Relaxed structures: amorphous As12Ga11Ge11Se34.3Te31.7

A learned potential made each cell by melting and quenching, and set its density. DFT then relaxed only the atoms.

A cell of the glass (As9Ga9Ge9Se27Te25), relaxed in r2SCAN-D3:
79
Lattice="13.5756 0 0 0 13.5756 0 0 0 13.5756" pbc="T T T"
Se 9.901 13.363 0.067
Ge 3.364 3.579 0.319
Ge 0.776 1.257 0.441
Se 7.742 10.317 0.419
Te 13.108 6.351 0.468
Se 9.207 7.115 0.456
Se 11.935 10.071 0.518
Se 6.368 5.356 1.142
Te 3.455 7.621 1.126
As 5.678 3.076 1.309
Se 10.132 3.573 1.281
Ge 3.822 11.165 1.292
Se 1.471 11.347 1.291
Ga 11.2 8.056 1.406
Se 5.078 13.152 1.396
Se 1.194 3.514 1.624
Ge 8.63 5.352 1.913
Te 12.883 0.378 3
Te 4.697 9.361 2.99
Te 9.016 1.342 3.323
Ge 1.187 12.153 3.535
Ge 3.536 1.185 3.638
Ga 0.443 2.579 3.804
Te 7.93 10.345 3.84
As 11.465 10.619 3.786
Se 11.27 8.143 3.888
Se 8.621 5.623 4.249
Te 1.6 6.491 4.217
Se 12.116 4.049 4.531
Ga 8.836 8.002 4.511
Se 7.138 0.27 4.621
Se 3.169 12.603 4.676
As 5.509 1.963 5.135
Ga 3.358 8.177 5.067
Ge 10.599 2.229 5.22
Te 0.101 10.522 5.198
Se 5.359 6.832 5.347
Se 2.006 2.548 5.556
Te 9.768 11.329 5.628
Se 11.9 0.478 6.372
Ga 12.759 4.854 6.808
Se 5.447 10.439 6.842
Se 9.256 2.9 7.015
Te 1.417 6.114 6.983
Se 8.565 8.306 7.043
Ga 0.536 1.404 7.1
Ge 6.126 8.18 7.111
Te 3.023 9.717 7.16
Te 5.141 0.744 7.44
As 9.093 5.926 7.604
Se 11.39 6.614 7.597
Ga 10.956 1.797 8.298
Se 12.996 3.121 8.523
Se 1.532 13.337 8.479
Te 13.313 9.872 8.864
Te 4.327 2.817 8.954
Se 6.707 3.828 9.023
As 12.963 12.49 9.183
Te 5.077 7.472 9.405
Se 9.784 0.768 10.04
Te 9.065 6.121 10.211
Te 7.226 11.654 10.352
As 6.531 5.613 10.601
Te 1.147 5.197 10.66
Te 9.77 10.16 10.72
Te 4.311 12.195 10.881
Te 1.118 9.113 11.112
As 13.059 7.074 11.428
Se 13.097 12.588 11.57
As 7.322 9.506 11.767
Ge 11.212 0.471 11.881
Se 2.785 1.879 12.343
Te 12.598 2.649 12.29
Te 3.332 5.734 12.283
Te 6.599 2.252 12.624
Te 4.183 9.807 12.638
Ga 4.757 0.39 12.729
As 11.082 4.809 13.053
Ga 9.908 10.991 13.224

A cell of the glass (As10Ga8Ge9Se27Te25), relaxed in r2SCAN-D3:
79
Lattice="13.5792 0 0 0 13.5792 0 0 0 13.5792" pbc="T T T"
Te 6.718 4.357 0.027
Ge 13.382 2.89 0.072
Se 0.647 5.207 0.542
Se 13.172 8.666 0.789
Te 2.512 11.159 0.845
Ge 12.243 6.44 0.93
Te 6.775 1.754 0.98
Te 7.195 8.101 1.142
Te 12.887 12.993 1.25
Ge 10.723 0.889 1.527
Se 11.424 3.197 1.645
Te 8.487 5.711 1.728
Te 3.68 3.666 2.106
Te 1.624 1.763 2.365
Te 10.174 10.478 2.386
Se 5.087 12.975 2.922
Ga 11.993 8.772 3.067
Se 11.541 6.425 3.21
As 3.117 11.681 3.322
Te 7.845 9.443 3.418
Te 9.455 0.617 3.787
Te 4.035 9.247 3.755
Se 5.448 6.274 4.338
Ge 4.577 4.113 4.465
Se 13.571 9.588 4.67
Ga 1.466 2.053 4.938
Te 11.372 12.583 4.915
Te 6.502 2.429 5.041
Ga 5.014 0.216 5.125
As 1.204 7.662 5.418
Se 2.723 0.225 6.004
Se 2.729 3.922 6.036
Se 9.078 5.536 6.031
Ga 6.928 6.5 6.237
Te 3.218 9.048 6.355
Te 12.957 2.486 6.539
Se 6.283 12.36 6.54
Te 10.582 9.642 6.928
As 11.54 0.22 7.197
Se 7.013 8.652 7.268
Ga 6.678 2.936 7.594
Se 0.206 7.105 7.646
Se 13.365 12.245 7.621
Ga 2.943 1.97 7.67
Se 5.832 5.176 8.058
As 9.719 6.029 8.257
Se 8.79 2.393 8.468
Te 8.936 11.763 8.509
As 2.194 6.22 8.59
As 8.973 8.396 8.616
As 12.494 10.311 8.732
Ge 5.528 13.043 8.66
Se 4.95 1.83 8.969
Se 3.441 12.046 8.963
Te 0.784 2.065 9.065
Ge 7.685 5.502 9.61
Se 3.231 8.102 9.841
Ge 10.817 11.437 10.257
Te 7.159 12.778 10.624
Se 11.413 0.082 10.835
Te 7.975 3.213 10.822
Te 1.349 5.291 11.048
Se 11.981 6.923 11.093
Se 7 7.192 11.141
Se 3.78 4.435 11.224
Ge 2.908 12.537 11.221
Te 0.831 10.922 11.347
Se 12.006 3.325 11.44
Ga 4.699 6.652 11.37
Se 1.783 1.088 11.762
As 1.859 7.864 11.919
Ge 12.223 9.188 12.041
Se 10.021 10.208 12.147
Ga 13.347 13.218 12.196
As 10.222 3.816 12.83
As 10.385 6.353 12.904
Te 4.784 11.795 12.862
Te 8.929 0.626 13.209
Se 3.733 7.662 13.318

A cell of the glass (As9Ga9Ge8Se27Te25), relaxed in r2SCAN-D3:
78
Lattice="13.5278 0 0 0 13.5278 0 0 0 13.5278" pbc="T T T"
Ge 6.094 3.704 0.012
As 11.014 3.88 0.02
Te 7.97 8.585 0.397
Ga 10.267 11.577 0.357
Se 4.249 0.302 0.622
Se 10.811 6.225 0.614
Se 11.184 0.226 0.652
Te 8.065 2.134 0.763
Se 1.517 5.65 0.752
Se 3.819 8.309 1.096
Te 0.488 1.55 1.295
As 8.537 6.09 1.341
Se 13.513 9.134 1.32
Ga 2.253 10.079 1.466
As 12.614 3.61 1.899
Ga 5.847 9.001 2.012
Te 10.039 9.587 1.963
As 2.692 4.056 2.105
Te 5.233 4.644 2.328
Se 6.19 11.291 2.57
Te 10.601 3.375 3.598
Se 8.966 6.738 3.604
Se 2.259 11.249 3.573
Te 8.899 12.977 3.955
Te 6.5 7.314 4.087
Ge 4.486 11.667 4.152
Te 4.648 0.829 4.312
Se 12.783 13.404 4.398
Se 0.066 5.598 4.514
Se 3.319 6.959 4.522
As 2.326 4.748 4.576
Ge 10.747 1.041 4.756
Se 7.703 3.437 4.987
Ga 7.313 1.12 5.092
Se 13.021 9.192 5.584
Te 7.529 9.658 5.807
Ge 0.449 7.138 6.289
Te 4.882 10.324 6.391
Te 5.413 4.158 6.548
Ge 13.283 13.374 6.73
As 2.118 12.622 6.775
Ge 4.9 1.55 6.875
As 2.848 7.301 6.881
Se 8.086 7.348 7.034
Se 10.443 1.626 7.067
Se 6.924 0.513 7.425
Te 12.883 2.278 7.509
Ge 13.235 10.083 7.772
Te 2.76 4.869 7.884
Se 11.782 11.943 7.918
Te 2.769 1.137 8.306
Te 12.659 6.257 8.342
Se 1.921 10.812 8.331
As 9.674 8.549 8.42
Te 8.79 4.895 8.835
Te 8.092 10.659 8.861
As 12.484 8.546 9.592
Te 6.117 4.772 9.667
Te 6.096 9.151 10.024
Se 9.954 1.096 10.497
Te 9.463 6.949 10.491
Se 0.301 0.337 10.943
Se 5.917 0.885 10.873
Se 0.861 8.572 11.032
Te 4.081 10.664 11.251
Se 2.754 3.114 11.37
Te 12.634 4.346 11.608
Ga 11.632 -0.001 11.755
Se 11.498 10.935 11.804
Ga 8.144 0.885 11.993
Ga 0.564 2.28 12.23
Se 6.743 5.536 12.156
Te 2.991 5.55 12.253
Te 7.97 11.821 12.545
Ga 5.372 12.556 12.475
Ga 4.617 2.046 12.584
Ge 0.099 10.138 12.711
Se 1.863 11.668 13.14

A cell of the glass (As9Ga9Ge9Se27Te25), relaxed in r2SCAN-D3:
79
Lattice="13.5756 0 0 0 13.5756 0 0 0 13.5756" pbc="T T T"
As 7.45 13.166 0.676
As 1.49 4.126 0.772
Te 9.054 6.214 0.858
Se 5.511 7.003 0.937
Se 9.375 11.829 0.888
As 3.941 8.764 1.065
As 7.513 8.203 1.444
Te 13.435 8.765 1.396
Te 10.978 2.878 1.508
Se 3.983 0 1.748
Te 13.57 11.551 1.688
Se 5.634 3.676 2.025
As 13.382 3.275 2.458
Se 0.701 1.071 2.643
Se 7.711 0.447 2.853
Ga 5.507 1.494 2.916
Te 1.384 7.506 3.226
Te 4.006 9.213 3.713
Te 6.194 11.163 3.831
Ga 10.347 3.52 3.961
Te 11.621 11.694 4.185
Ga 13.152 0.339 4.63
As 10.855 5.866 4.635
Se 8.628 6.76 4.721
Se 8.133 2.937 4.836
Te 2.194 11.556 4.779
Se 4.768 1.397 5.247
Se 4.963 5.281 5.153
Ge 4.495 12.645 5.218
Se 11.454 1.856 5.519
Se 12.633 9.778 5.538
Ge 7.263 5.013 5.58
Se 1.282 3.907 5.669
Ge 7.572 10.728 6.355
Se 8.51 12.992 6.413
Se 1.122 13.378 6.389
Ge 12.817 3.451 6.726
Ge 2.395 2.259 7.199
Te 11.057 5.287 7.195
Ge 7.47 2.015 7.357
Te 5.091 11.483 7.53
Ga 4.888 5.564 7.566
Se 0.798 7.016 7.734
Se 4.648 7.927 7.672
Ge 11.859 9.943 7.815
Se 7.213 4.807 7.965
Se 9.694 8.961 8.023
Se 11.88 12.261 8.363
Ga 9.625 12.982 8.538
Te 1.904 10.381 8.718
Te 0.033 2.055 8.755
Se 3.376 4.271 8.948
Se 9.512 1.824 9.063
As 13.549 8.711 9.274
Ge 1.671 5.801 9.565
As 3.931 8.956 9.729
Se 5.754 1.6 9.794
Te 4.445 12.991 9.757
Ga 9.723 8.166 10.281
Se 8.362 12.168 10.53
Se 10.049 5.769 10.55
Ga 7.92 1.001 10.731
Te 13.335 4.321 10.757
Te 0.352 12.29 11
Se 7.325 8.072 11.089
Te 6.117 4.528 11.435
Te 2.521 7.442 11.392
Ge 8.191 5.962 11.982
Te 11.153 9.441 12.024
Te 1.793 2.541 12.193
Ga 10.246 11.873 12.166
Te 12.049 0.163 12.405
Te 4.149 1.002 13.011
Se 8.251 1.712 13.034
As 7.731 9.638 12.976
Te 1.659 10.943 13.018
Te 13.512 5.858 13.214
Te 5.303 10.587 13.283
Ga 6.072 2.898 13.445

A cell of the glass (As10Ga8Ge9Se27Te25), relaxed in r2SCAN-D3:
79
Lattice="13.5792 0 0 0 13.5792 0 0 0 13.5792" pbc="T T T"
Te 5.702 10.377 0.019
Se 6.799 2.225 0.243
Te 12.117 8.324 0.241
As 3.479 6.871 0.384
Se 1.58 2.873 0.519
Te 10.746 6.052 1.159
As 1.058 5.056 1.471
Se 10.762 11.843 1.471
As 7.593 0.302 1.663
As 5.557 6.59 1.693
As 12.096 0.281 1.872
Te 2.319 8.632 2.002
As 5.794 9.016 2.352
As 0.633 12.662 2.374
Se 8.173 9.284 2.454
Se 9.069 1.892 2.701
Te 5.194 0.479 2.887
Te 12.477 5.035 2.982
Te 1.363 1.481 3.351
Te 2.671 4.601 3.496
Ge 11.073 11.092 3.713
Ga 3.002 7.128 4.055
Se 11.343 8.799 4.213
Ga 9.013 8.11 4.313
Se 8.519 5.721 4.358
Te 3.423 11.364 4.393
Se 13.093 12.129 4.466
Ge 9.49 0.961 4.849
Ge 5.983 5.236 5.048
Se 5.153 7.581 5.033
Te 9.145 12.02 5.199
As 5.31 13.003 5.322
Se 11.542 2.025 5.445
Se 1.258 7.796 5.678
Te 1.51 1.095 6.112
Ge 2.229 9.956 6.313
Te 4.163 1.584 6.391
Te 7.884 2.179 6.501
Ga 8.635 5.971 6.787
Se 8.379 8.492 6.764
Ge 10.318 2.905 7.288
Se 6.546 5.278 7.583
Se 10.686 5.19 7.732
Se 0.512 10.681 7.803
Ga 2.129 7.036 7.937
Te 10.657 9.232 7.925
Se 3.721 9.02 7.993
Se 3.154 4.868 8.14
Se 6.987 11.825 8.308
Te 12.409 13.322 8.333
Ge 8.053 0.235 9.221
Se 11.167 1.844 9.245
Se 0.149 7.137 9.249
Se 3.488 12.705 9.259
Ga 2.412 10.624 9.367
Te 11.05 11.41 9.743
Se 5.916 1.935 9.849
As 7.552 3.687 10.183
Te 5.41 7.578 10.228
Te 9.971 7.647 10.232
Se 1.304 2.119 10.27
Ge 2.408 4.336 10.327
Te 6.898 10.688 10.709
Ga 2.396 0.008 11.153
As 0.782 6.035 11.27
Ge 6.047 5.333 11.429
Se 12.428 4.673 11.595
Te 1.881 9.558 11.673
Se 7.798 12.886 11.764
Ga 5.823 0.762 12
Se 4.09 4.163 12.092
Ga 0.022 2.74 12.298
Te 8.857 2.721 12.282
Te 0.437 12.139 12.293
Ge 4.255 8.604 12.39
Te 9.942 9.268 12.424
Te 12.002 0.669 12.776
Se 3.817 0.202 13.032
Te 7.402 6.135 13.497

A cell of the glass (As9Ga9Ge8Se27Te25), relaxed in r2SCAN-D3:
78
Lattice="13.5278 0 0 0 13.5278 0 0 0 13.5278" pbc="T T T"
Ge 10.155 10.597 0.113
Ga 3.119 12.187 0.108
Ga 1.334 8.89 0.338
Se 12.087 11.72 0.911
Te 13.004 7.259 1.101
Se 4.604 0.172 1.152
Se 9.267 6.959 1.469
Se 1.88 10.819 1.629
Te 6.543 4.263 1.753
Se 0.883 0.604 2.222
Ge 1.398 2.939 2.252
Te 9.406 9.28 2.355
Te 5.539 6.784 2.517
Ge 3.169 0.515 2.988
Te 12.922 4.363 3.07
Te 12.405 8.995 3.098
Se 10.515 0.869 3.291
Te 7.473 12.163 3.442
Se 3.259 2.779 3.736
As 8.455 2.053 3.832
As 4.027 10.376 3.857
Ge 11.702 2.564 4.476
Se 1.632 7.758 4.583
Te 6.55 9.991 4.702
Se 3.655 12.568 4.825
Se 11.328 7.601 4.905
Te 12.79 12.527 4.927
Te 5.058 6.183 5.101
Te 9.639 3.794 5.441
As 7.63 0.355 5.504
As 3.133 9.127 5.862
Te 0.025 1.423 6.036
Se 7.435 6.243 6.113
Ga 13.387 7.403 6.191
Te 6.094 2.394 6.317
As 1.514 10.84 6.725
Te 10.937 11.663 6.757
As 9.645 0.401 7.014
Se 3.84 1.554 7.024
Te 13.041 4.937 7.088
Te 6.446 11.821 7.77
Te 13.522 9.161 8.072
Te 7.428 7.49 8.426
Te 10.138 7.945 8.415
Ga 4.537 13.417 8.617
Ge 13.058 0.696 8.819
As 8.485 12.918 8.948
Te 3.539 7.848 9.024
Te 2.514 11.744 8.995
Se 11.135 2.248 9.186
Se 7.602 3.635 9.201
Ga 0.951 4.848 9.331
As 11.138 5.562 9.253
Se 3.284 5.388 9.552
Se 1.306 2.439 9.776
Ga 7.345 1.334 9.911
Se 13 6.222 10.626
Se 5.147 0.882 10.693
Se 11.477 12.561 10.807
Ge 10.967 1.319 11.347
Ge 2.994 8.994 11.316
Ge 8.068 3.994 11.467
Se 0.601 9.657 11.639
Te 4.668 11.008 11.708
Se 9.967 5.348 11.86
Se 6.881 8.063 11.872
Se 10.686 9.084 11.952
Se 8.695 1.653 12.141
Se 1.625 13.335 12.069
Ga 0.846 2.183 12.16
Ga 13.243 11.931 12.336
Ga 9.07 7.464 12.631
Te 5.773 4.075 12.697
Se 12.175 2.303 13.067
Se 3.177 7.536 13.134
Te 7.978 11.89 13.062
Te 2.207 3.897 13.512
As 6.387 9.784 13.464
